Relaxed structures: Fm-3m PrH2(111) on R-3m Bi2Te3(0001)

4 cells of PrH2(111) on 3 of Bi2Te3(0001), with [1-10] along [10-10]; the film is strained by −2.9% and −2.9% in the plane and +1.7% along its normal. The learned potential PET-MAD placed the film on the substrate, for up to three pairs of terminations. DFT then relaxed up to 6 Å on each side of the interface, with the rest of the substrate held and the rest of the film rigid, and the same atoms of each slab alone.

The interface (18 Bi, 32 H, 16 Pr and 27 Te atoms), relaxed in r2SCAN+rVV10:
93
Lattice="0 7.6092 0 -6.5898 -3.8046 0 0 0 56" pbc="T T F"
Te -6.583 -3.8 6.745
Te -4.386 0.005 6.745
Te -2.189 3.81 6.745
Bi -4.386 -2.531 8.452
Bi -6.583 1.273 8.452
Bi -2.19 1.273 8.452
Te -6.586 -1.264 10.516
Te -2.193 -1.264 10.516
Te -4.39 2.54 10.516
Bi -4.393 0 12.552
Bi 0 0 12.552
Bi -2.197 3.805 12.552
Te -4.393 -2.536 14.271
Te -2.197 1.268 14.271
Te 0 5.073 14.271
Te -2.197 -1.268 17.284
Te -4.393 2.536 17.284
Te 0 2.536 17.284
Bi -4.393 0 19.003
Bi 0 0 19.003
Bi -2.197 3.805 19.003
Te -4.393 -2.536 21.041
Te -2.197 1.268 21.041
Te 0 5.073 21.041
Bi -2.197 -1.268 23.079
Bi -4.393 2.536 23.079
Bi 0 2.536 23.079
Te -4.393 0 24.798
Te 0 0 24.798
Te -2.197 3.805 24.798
Te -4.393 -2.536 27.811
Te -2.197 1.268 27.811
Te 0 5.073 27.811
Bi -2.197 -1.268 29.53
Bi -4.393 2.536 29.53
Bi 0 2.536 29.53
Te -4.421 -0.045 31.673
Te -0.019 0.048 31.669
Te -2.139 3.802 31.672
Bi -6.569 1.294 33.615
Bi -2.223 1.267 33.607
Bi -4.374 5.046 33.612
Te -0.003 2.538 35.21
Te -2.198 -1.263 35.453
Te -4.396 2.543 35.817
H -4.418 -1.25 37.706
H -1.075 0.664 37.702
H -1.088 4.421 37.706
Pr -3.283 0.653 38.273
Pr -6.584 2.535 38.275
Pr -3.304 4.452 38.275
Pr -6.587 -1.259 38.419
H -2.195 -1.258 39.121
H -4.389 2.547 39.098
H -5.503 -3.145 39.162
H -5.494 0.623 39.162
H -2.173 2.552 39.161
H -3.295 0.647 40.636
H -6.58 2.547 40.637
H -3.29 4.445 40.638
H -6.584 -1.258 40.75
Pr -2.19 -1.256 41.523
Pr -5.496 -3.15 41.569
Pr -5.492 0.63 41.57
Pr -2.176 2.546 41.569
H -4.374 -1.261 42.416
H -1.1 0.633 42.418
H -4.387 2.547 42.408
H -1.101 4.46 42.416
H -5.488 -3.161 43.884
H -2.193 -1.259 43.884
H -5.488 0.643 43.884
H -2.193 2.545 43.884
Pr -4.387 -1.26 44.808
Pr -1.093 0.642 44.808
Pr -4.387 2.544 44.808
Pr -1.093 4.447 44.808
H -6.585 -1.258 45.758
H -3.291 0.644 45.758
H -6.585 2.547 45.758
H -3.291 4.449 45.758
H -4.396 -1.259 47.228
H -1.101 0.643 47.228
H -4.396 2.546 47.228
H -1.101 4.448 47.228
Pr -6.587 -1.259 48.085
Pr -3.292 0.643 48.085
Pr -6.587 2.546 48.085
Pr -3.292 4.448 48.085
H -5.49 -3.158 49.111
H -2.195 -1.255 49.111
H -5.49 0.647 49.111
H -2.195 2.549 49.111

The strained slab of Fm-3m PrH2(111) alone (32 H and 16 Pr atoms), relaxed in r2SCAN+rVV10:
48
Lattice="0 7.6092 0 -6.5898 -3.8046 0 0 0 25.6" pbc="T T F"
H -4.381 -1.257 7.016
H -1.086 0.646 7.016
H -4.381 2.548 7.016
H -1.086 4.45 7.016
Pr -6.577 -1.256 8.02
Pr -3.282 0.646 8.02
Pr -6.577 2.549 8.02
Pr -3.282 4.451 8.02
H -5.479 -3.158 8.784
H -2.184 -1.256 8.784
H -5.479 0.646 8.784
H -2.184 2.549 8.784
H -6.576 -1.255 10.314
H -3.281 0.648 10.314
H -6.576 2.55 10.314
H -3.281 4.452 10.314
Pr -5.477 -3.157 11.191
Pr -2.183 -1.254 11.191
Pr -5.478 0.648 11.191
Pr -2.183 2.55 11.191
H -4.38 -1.256 12.072
H -1.085 0.647 12.072
H -4.38 2.549 12.072
H -1.085 4.451 12.072
H -5.479 -3.156 13.543
H -2.184 -1.254 13.543
H -5.479 0.648 13.543
H -2.184 2.551 13.543
Pr -4.379 -1.255 14.468
Pr -1.084 0.647 14.468
Pr -4.379 2.549 14.468
Pr -1.084 4.452 14.468
H -6.577 -1.253 15.418
H -3.282 0.65 15.418
H -6.577 2.552 15.418
H -3.282 4.454 15.418
H -4.387 -1.254 16.887
H -1.092 0.648 16.887
H -4.387 2.551 16.887
H -1.092 4.453 16.887
Pr -6.578 -1.254 17.744
Pr -3.283 0.649 17.744
Pr -6.578 2.551 17.744
Pr -3.283 4.453 17.744
H -5.481 -3.152 18.77
H -2.186 -1.25 18.77
H -5.481 0.652 18.77
H -2.186 2.554 18.77
